Relaxed crystal structures

MgPdAl (P-62m), relaxed in r2SCAN:
{"group": "P-62m", "cell": {"a": 7.359, "c": 3.118}, "sites": [["Mg", "3f", 0.3843, 0, 0], ["Pd", "1a", 0, 0, 0], ["Pd", "2d", "1/3", "2/3", 0.5], ["Al", "3g", 0.7168, 0, 0.5]]}

Mg5PdAl3 (P-62m), relaxed in r2SCAN:
{"group": "P-62m", "cell": {"a": 7.868, "c": 3.202}, "sites": [["Mg", "3f", 0.3582, 0, 0], ["Pd", "1a", 0, 0, 0], ["Mg", "2d", "1/3", "2/3", 0.5], ["Al", "3g", 0.7337, 0, 0.5]]}

Mg6IrAl2 (P-62m), relaxed in r2SCAN:
{"group": "P-62m", "cell": {"a": 7.979, "c": 3.117}, "sites": [["Mg", "3f", 0.3625, 0, 0], ["Ir", "1a", 0, 0, 0], ["Al", "2d", "1/3", "2/3", 0.5], ["Mg", "3g", 0.7304, 0, 0.5]]}

Mg3IrAl5 (P-62m), relaxed in r2SCAN:
{"group": "P-62m", "cell": {"a": 7.544, "c": 3.146}, "sites": [["Mg", "3f", 0.3709, 0, 0], ["Ir", "1a", 0, 0, 0], ["Al", "2d", "1/3", "2/3", 0.5], ["Al", "3g", 0.7311, 0, 0.5]]}

Mg3PdZn3Al2 (P-62m), relaxed in r2SCAN:
{"group": "P-62m", "cell": {"a": 7.585, "c": 3.023}, "sites": [["Mg", "3f", 0.3534, 0, 0], ["Pd", "1a", 0, 0, 0], ["Al", "2d", "1/3", "2/3", 0.5], ["Zn", "3g", 0.7027, 0, 0.5]]}

MgZnAl (P-62m), relaxed in r2SCAN:
{"group": "P-62m", "cell": {"a": 7.636, "c": 3.094}, "sites": [["Mg", "3f", 0.3692, 0, 0], ["Al", "1a", 0, 0, 0], ["Al", "2d", "1/3", "2/3", 0.5], ["Zn", "3g", 0.7053, 0, 0.5]]}

Ca3Mg3PdAl2 (P-62m), relaxed in LDA:
{"group": "P-62m", "cell": {"a": 7.675, "c": 4.077}, "sites": [["Ca", "3f", 0.4004, 0, 0], ["Pd", "1a", 0, 0, 0], ["Al", "2d", "1/3", "2/3", 0.5], ["Mg", "3g", 0.7621, 0, 0.5]]}

YMgAl (P-62m), relaxed in LDA:
{"group": "P-62m", "cell": {"a": 7.227, "c": 4.457}, "sites": [["Y", "3f", 0.433, 0, 0], ["Al", "1a", 0, 0, 0], ["Al", "2d", "1/3", "2/3", 0.5], ["Mg", "3g", 0.7584, 0, 0.5]]}
